Relaxed surfaces of NaGd4S5 (I4/m)

Miller indices refer to the conventional cell with roughly a = 8.9 Å, c = 5.6 Å. A slab's termination, or an adsorbate's site, needn't be the most stable one. Unless it was free, the lattice is the bulk crystal's, which may come from another functional.

A (001) slab (32 Gd, 8 Na and 40 S atoms), relaxed in r2SCAN:
80
Lattice="8.8781 0 0 0.0402 17.7226 0 0 0 23.7691" pbc="T T F"
S 4.446 4.427 7.541
S 4.466 13.288 7.541
S 6.161 0.89 7.619
S 0.89 2.713 7.627
S 8.007 6.144 7.614
S 2.735 7.974 7.621
Na 8.894 8.858 7.627
S 6.182 9.751 7.619
S 0.91 11.574 7.627
S 8.028 15.005 7.614
S 2.755 16.835 7.621
Na 8.914 17.719 7.627
Gd 3.529 1.773 7.87
Gd 7.1 3.521 7.87
Gd 1.799 5.343 7.872
Gd 5.372 7.086 7.874
Gd 3.549 10.634 7.87
Gd 7.12 12.382 7.87
Gd 1.819 14.205 7.872
Gd 5.392 15.948 7.874
Gd 6.209 0.885 10.497
S 3.546 1.763 10.505
Gd 0.895 2.633 10.506
S 7.092 3.538 10.507
Na 4.434 4.422 10.5
S 1.769 5.297 10.509
Gd 7.962 6.206 10.492
S 5.314 7.077 10.511
Gd 2.646 7.945 10.495
S 8.88 8.852 10.455
Gd 6.229 9.747 10.497
S 3.566 10.625 10.505
Gd 0.916 11.494 10.506
S 7.112 12.399 10.507
Na 4.454 13.284 10.5
S 1.789 14.159 10.509
Gd 7.982 15.067 10.492
S 5.334 15.938 10.511
Gd 2.666 16.806 10.495
S 8.9 17.714 10.455
S 6.189 0.867 13.262
Gd 3.508 1.772 13.263
S 0.857 2.641 13.264
Gd 7.073 3.52 13.272
S 4.422 4.414 13.314
Gd 1.777 5.321 13.275
S 7.987 6.189 13.258
Gd 5.34 7.061 13.277
S 2.654 7.969 13.26
Na 8.868 8.844 13.269
S 6.209 9.729 13.262
Gd 3.528 10.633 13.263
S 0.877 11.503 13.264
Gd 7.093 12.381 13.272
S 4.442 13.275 13.314
Gd 1.798 14.182 13.275
S 8.008 15.05 13.258
Gd 5.36 15.922 13.277
S 2.674 16.83 13.26
Na 8.888 17.705 13.269
Gd 6.181 0.884 15.899
Gd 0.875 2.632 15.899
Gd 7.929 6.18 15.895
Gd 2.624 7.923 15.897
Gd 6.201 9.745 15.899
Gd 0.895 11.494 15.899
Gd 7.949 15.041 15.895
Gd 2.644 16.784 15.897
S 3.513 1.692 16.142
Na 4.407 4.408 16.142
S 1.688 5.292 16.148
S 3.533 10.553 16.142
Na 4.427 13.27 16.142
S 1.708 14.154 16.148
S 7.12 3.515 16.15
S 5.294 7.123 16.156
S 8.855 8.839 16.228
S 7.14 12.377 16.15
S 5.314 15.984 16.156
S 8.875 17.701 16.228

A (130) slab (32 Gd, 8 Na and 40 S atoms), relaxed in r2SCAN:
80
Lattice="11.1629 0 0 -2.7253 14.0231 0 0 0 23.8528" pbc="T T F"
S 0.017 0.025 7.567
S 5.599 0.025 7.567
S 2.819 2.735 7.644
S 8.401 2.735 7.644
Na 2.821 5.61 7.627
Na 8.403 5.61 7.627
S 0.063 11.212 7.606
S 5.644 11.212 7.606
S 0.03 5.626 7.695
S 5.612 5.626 7.695
S 2.832 8.484 7.66
S 8.413 8.484 7.66
Gd 0.032 2.835 7.884
Gd 5.614 2.835 7.884
Gd 0.037 8.431 7.869
Gd 5.619 8.431 7.869
Gd 2.854 11.256 7.905
Gd 8.435 11.256 7.905
Gd 0.086 13.987 7.9
Gd 5.667 13.987 7.9
Na -0.001 0.002 10.494
S 2.789 0.005 10.545
Na 5.581 0.002 10.494
S 8.371 0.005 10.545
S 0.006 2.802 10.546
Gd 2.792 2.822 10.512
S 5.588 2.802 10.546
Gd 8.373 2.822 10.512
Gd 0.022 5.631 10.517
S 2.813 5.601 10.51
Gd 5.604 5.631 10.517
S 8.394 5.601 10.51
Gd 2.827 8.388 10.521
Gd 8.408 8.388 10.521
Gd 0.037 11.198 10.49
Gd 5.618 11.198 10.49
S 0.035 8.415 10.559
S 5.616 8.415 10.559
S 2.833 11.219 10.563
S 8.414 11.219 10.563
Gd 2.782 0.017 13.332
Gd 8.364 0.017 13.332
Gd 0.005 2.775 13.335
S 2.796 2.804 13.343
Gd 5.587 2.775 13.335
S 8.377 2.804 13.343
S 0.021 5.603 13.307
Gd 2.817 5.584 13.341
S 5.603 5.603 13.307
Gd 8.398 5.584 13.341
S 2.82 8.401 13.307
S 8.401 8.401 13.307
S 0.051 11.21 13.29
S 5.632 11.21 13.29
S 2.849 14.013 13.294
S 8.43 14.013 13.294
Na 0.028 8.404 13.359
Na 5.609 8.404 13.359
Gd 2.847 11.231 13.363
Gd 8.428 11.231 13.363
Gd 0.029 11.173 15.948
Gd 5.611 11.173 15.948
Gd -0.005 5.57 15.969
Gd 5.577 5.57 15.969
Gd 2.798 8.442 15.953
Gd 8.379 8.442 15.953
Gd 2.846 13.997 15.984
Gd 8.428 13.997 15.984
S -0.003 2.78 16.157
Na 2.788 2.796 16.226
S 5.579 2.78 16.157
Na 8.369 2.796 16.226
S 2.789 5.671 16.209
S 8.371 5.671 16.209
S 2.821 11.217 16.246
S 8.402 11.217 16.246
S 0.052 13.945 16.192
S 5.633 13.945 16.192
S 0.01 8.381 16.286
S 5.592 8.381 16.286
